Relaxed structures: Amm2 BaTiO3(010) on P21/m TiS3(001)

3 cells of BaTiO3(010) on 4 of TiS3(001), with [10-1] along [010]; the film is strained by +2.2% and −1.9% in the plane and +0.1% along its normal. The learned potential PET-MAD placed the film on the substrate, for up to three pairs of terminations. DFT then relaxed up to 6 Å on each side of the interface, with the rest of the substrate held and the rest of the film rigid, and the same atoms of each slab alone.

The interface (21 Ba, 63 O, 72 S and 45 Ti atoms), relaxed in r2SCAN+rVV10:
201
Lattice="6.8057 0 0 0 9.9758 0 0 0 60.48" pbc="T T F"
S 0.845 1.92 7.78
S 4.248 1.92 7.78
S 0.856 4.876 7.776
S 4.258 4.876 7.776
S 0.845 6.908 7.78
S 4.248 6.908 7.78
S 0.856 9.864 7.776
S 4.258 9.864 7.776
Ti 2.552 0.905 9.276
Ti 5.955 0.905 9.276
Ti 2.552 5.892 9.276
Ti 5.955 5.892 9.276
S 2.553 3.399 10.176
S 5.955 3.399 10.176
S 2.553 8.387 10.176
S 5.955 8.387 10.176
S 0.852 0.9 11.04
S 4.254 0.9 11.04
S 0.852 5.888 11.04
S 4.254 5.888 11.04
Ti 0.851 3.394 11.935
Ti 4.253 3.394 11.935
Ti 0.851 8.382 11.935
Ti 4.253 8.382 11.935
S 2.552 2.369 13.424
S 5.955 2.369 13.424
S 2.552 7.357 13.424
S 5.955 7.357 13.424
S 2.552 4.398 13.451
S 5.955 4.398 13.451
S 2.552 9.386 13.451
S 5.955 9.386 13.451
S 0.851 1.03 16.486
S 4.253 1.03 16.486
S 0.851 3.06 16.513
S 4.253 3.06 16.513
S 0.851 6.018 16.486
S 4.253 6.018 16.486
S 0.851 8.047 16.513
S 4.253 8.047 16.513
Ti 2.552 2.034 18.002
Ti 5.955 2.034 18.002
Ti 2.552 7.022 18.002
Ti 5.955 7.022 18.002
S 2.552 4.532 18.899
S 5.955 4.532 18.899
S 2.552 9.519 18.899
S 5.955 9.519 18.899
S 0.851 2.034 19.775
S 4.253 2.034 19.775
S 0.851 7.022 19.775
S 4.253 7.022 19.775
Ti 0.851 4.531 20.672
Ti 4.253 4.531 20.672
Ti 0.851 9.519 20.672
Ti 4.253 9.519 20.672
S 2.552 0.547 22.188
S 5.955 0.547 22.188
S 2.552 3.506 22.161
S 5.955 3.506 22.161
S 2.552 5.535 22.188
S 5.955 5.535 22.188
S 2.552 8.494 22.161
S 5.955 8.494 22.161
S 0.851 2.167 25.223
S 4.253 2.167 25.223
S 0.851 4.196 25.25
S 4.253 4.196 25.25
S 0.851 7.155 25.223
S 4.253 7.155 25.223
S 0.851 9.184 25.25
S 4.253 9.184 25.25
Ti 2.552 3.171 26.739
Ti 5.955 3.171 26.739
Ti 2.552 8.159 26.739
Ti 5.955 8.159 26.739
S 2.554 0.656 27.62
S 5.947 0.702 27.611
S 2.551 5.662 27.644
S 5.958 5.668 27.651
S 0.846 3.176 28.509
S 4.258 3.172 28.509
S 0.856 8.153 28.508
S 4.248 8.157 28.507
Ti 0.836 0.673 29.373
Ti 4.257 0.682 29.39
Ti 0.861 5.668 29.427
Ti 4.25 5.658 29.418
S 5.973 9.573 30.74
S 2.511 1.754 30.759
S 5.953 4.611 30.917
S 2.57 6.718 30.89
S 5.938 1.614 30.998
S 2.552 4.686 30.958
S 5.954 6.654 30.956
S 2.564 9.705 31.014
O 3.364 2.518 33.424
O 1.016 5.819 33.454
O 5.553 9.156 33.467
Ba 1.101 3.33 34.386
Ba 5.596 6.655 34.432
Ba 3.337 0.005 34.462
O 5.716 1.752 34.628
O 3.413 5.099 34.601
O 1.151 8.411 34.607
Ti 4.379 3.141 34.695
Ti 2.066 6.476 34.687
Ti 6.612 9.797 34.705
O 1.179 0.94 35.912
O 5.723 4.272 35.892
O 3.44 7.599 35.916
O 3.405 2.545 36.094
O 1.135 5.881 36.114
O 5.673 9.2 36.122
O 3.337 0.061 37.392
Ti 2.182 1.514 37.389
Ba 5.627 1.618 37.446
O 1.072 3.382 37.381
Ti 6.726 4.834 37.381
Ba 3.357 4.943 37.434
O 5.602 6.705 37.389
Ti 4.45 8.158 37.392
Ba 1.088 8.267 37.444
O 1.087 0.858 38.776
O 5.627 4.178 38.768
O 3.355 7.505 38.78
O 3.358 2.526 38.865
O 1.089 5.845 38.867
O 5.626 9.172 38.871
O 5.603 1.718 40.241
Ti 4.449 3.169 40.241
Ba 1.068 3.266 40.24
O 3.335 5.043 40.241
Ti 2.18 6.494 40.241
Ba 5.605 6.591 40.24
O 1.066 8.368 40.241
Ti 6.718 9.819 40.241
Ba 3.337 9.916 40.24
O 3.379 2.55 41.65
O 1.11 5.875 41.65
O 5.647 9.2 41.65
O 1.109 0.887 41.671
O 5.646 4.212 41.671
O 3.378 7.537 41.671
O 3.335 0.055 43.079
Ti 2.18 1.506 43.079
Ba 5.605 1.603 43.079
O 1.066 3.381 43.079
Ti 6.718 4.832 43.079
Ba 3.337 4.928 43.079
O 5.603 6.706 43.079
Ti 4.449 8.157 43.079
Ba 1.068 8.254 43.079
O 1.11 0.887 44.488
O 3.378 2.55 44.509
O 5.647 4.212 44.488
O 1.109 5.875 44.509
O 3.379 7.538 44.488
O 5.646 9.2 44.509
O 5.603 1.718 45.917
Ti 4.449 3.169 45.917
Ba 1.068 3.266 45.917
O 3.335 5.043 45.917
Ti 2.18 6.494 45.917
Ba 5.605 6.591 45.917
O 1.066 8.368 45.917
Ti 6.718 9.819 45.917
Ba 3.337 9.916 45.917
O 1.109 0.887 47.347
O 3.379 2.55 47.326
O 5.646 4.212 47.347
O 1.11 5.875 47.326
O 3.378 7.537 47.347
O 5.647 9.2 47.326
Ba 5.628 1.619 48.718
Ba 3.36 4.945 48.718
Ba 1.091 8.27 48.718
O 3.333 0.062 48.768
Ti 2.182 1.517 48.774
O 1.064 3.387 48.768
Ti 6.719 4.843 48.774
O 5.601 6.712 48.768
Ti 4.451 8.168 48.774
O 3.389 2.548 50.073
O 1.12 5.874 50.073
O 5.657 9.199 50.073
O 1.173 0.948 50.24
O 5.71 4.273 50.24
O 3.442 7.598 50.24
Ti 4.346 3.14 51.484
Ti 2.078 6.465 51.484
Ti 6.615 9.79 51.484
O 5.704 1.774 51.568
O 3.435 5.099 51.568
O 1.166 8.424 51.568
Ba 3.349 0.004 51.723
Ba 1.081 3.33 51.723
Ba 5.618 6.655 51.723
O 3.321 2.52 52.749
O 1.052 5.845 52.749
O 5.589 9.171 52.749

The strained slab of Amm2 BaTiO3(010) alone (21 Ba, 63 O and 21 Ti atoms), relaxed in r2SCAN+rVV10:
105
Lattice="6.8057 0 0 0 9.9758 0 0 0 33.6" pbc="T T F"
O 3.319 2.511 7.143
O 1.051 5.836 7.143
O 5.586 9.16 7.144
Ba 3.358 0.013 8.17
Ba 1.091 3.339 8.171
Ba 5.628 6.664 8.17
O 5.705 1.767 8.322
O 3.436 5.092 8.323
O 1.167 8.418 8.322
Ti 4.349 3.147 8.395
Ti 2.08 6.472 8.394
Ti 6.616 9.797 8.394
O 1.183 0.947 9.629
O 5.721 4.272 9.629
O 3.452 7.598 9.628
O 3.403 2.55 9.815
O 1.134 5.876 9.814
O 5.671 9.201 9.815
O 3.344 0.062 11.105
Ti 2.187 1.516 11.106
O 1.076 3.388 11.105
Ti 6.724 4.841 11.106
O 5.613 6.713 11.104
Ti 4.455 8.167 11.106
Ba 5.63 1.623 11.154
Ba 3.361 4.948 11.154
Ba 1.092 8.273 11.154
O 1.094 0.862 12.495
O 5.631 4.187 12.494
O 3.362 7.512 12.494
O 3.365 2.53 12.584
O 1.097 5.855 12.584
O 5.634 9.18 12.584
O 5.611 1.725 13.96
Ti 4.456 3.176 13.96
Ba 1.076 3.273 13.96
O 3.342 5.051 13.96
Ti 2.188 6.502 13.96
Ba 5.613 6.599 13.96
O 1.073 8.376 13.96
Ti 6.725 9.827 13.96
Ba 3.344 9.924 13.96
O 1.117 0.894 15.39
O 3.386 2.557 15.369
O 5.654 4.22 15.39
O 1.118 5.883 15.369
O 3.385 7.545 15.39
O 5.655 9.208 15.369
O 3.342 0.063 16.798
Ti 2.188 1.514 16.798
Ba 5.613 1.611 16.798
O 1.073 3.388 16.798
Ti 6.725 4.839 16.798
Ba 3.344 4.936 16.798
O 5.611 6.713 16.798
Ti 4.456 8.164 16.798
Ba 1.076 8.261 16.798
O 1.118 0.895 18.207
O 3.385 2.557 18.228
O 5.655 4.22 18.207
O 1.117 5.882 18.228
O 3.386 7.545 18.207
O 5.654 9.207 18.228
O 5.611 1.725 19.636
Ti 4.456 3.176 19.636
Ba 1.076 3.273 19.636
O 3.342 5.051 19.636
Ti 2.188 6.502 19.636
Ba 5.613 6.599 19.636
O 1.073 8.376 19.636
Ti 6.725 9.827 19.636
Ba 3.344 9.924 19.636
O 3.386 2.557 21.045
O 1.118 5.883 21.045
O 5.655 9.208 21.045
O 1.117 0.894 21.066
O 5.654 4.22 21.066
O 3.385 7.545 21.066
Ba 5.636 1.627 22.437
Ba 3.367 4.952 22.437
Ba 1.099 8.277 22.437
O 3.34 0.069 22.487
Ti 2.19 1.525 22.493
O 1.072 3.395 22.487
Ti 6.727 4.85 22.493
O 5.609 6.72 22.487
Ti 4.458 8.175 22.493
O 3.396 2.556 23.792
O 1.128 5.881 23.792
O 5.665 9.206 23.792
O 1.181 0.955 23.959
O 5.718 4.28 23.959
O 3.449 7.606 23.959
Ti 4.354 3.147 25.203
Ti 2.085 6.472 25.203
Ti 6.622 9.798 25.203
O 5.711 1.781 25.287
O 3.442 5.107 25.287
O 1.174 8.432 25.287
Ba 3.357 0.012 25.442
Ba 1.088 3.337 25.442
Ba 5.625 6.662 25.442
O 3.328 2.528 26.468
O 1.06 5.853 26.468
O 5.597 9.178 26.468
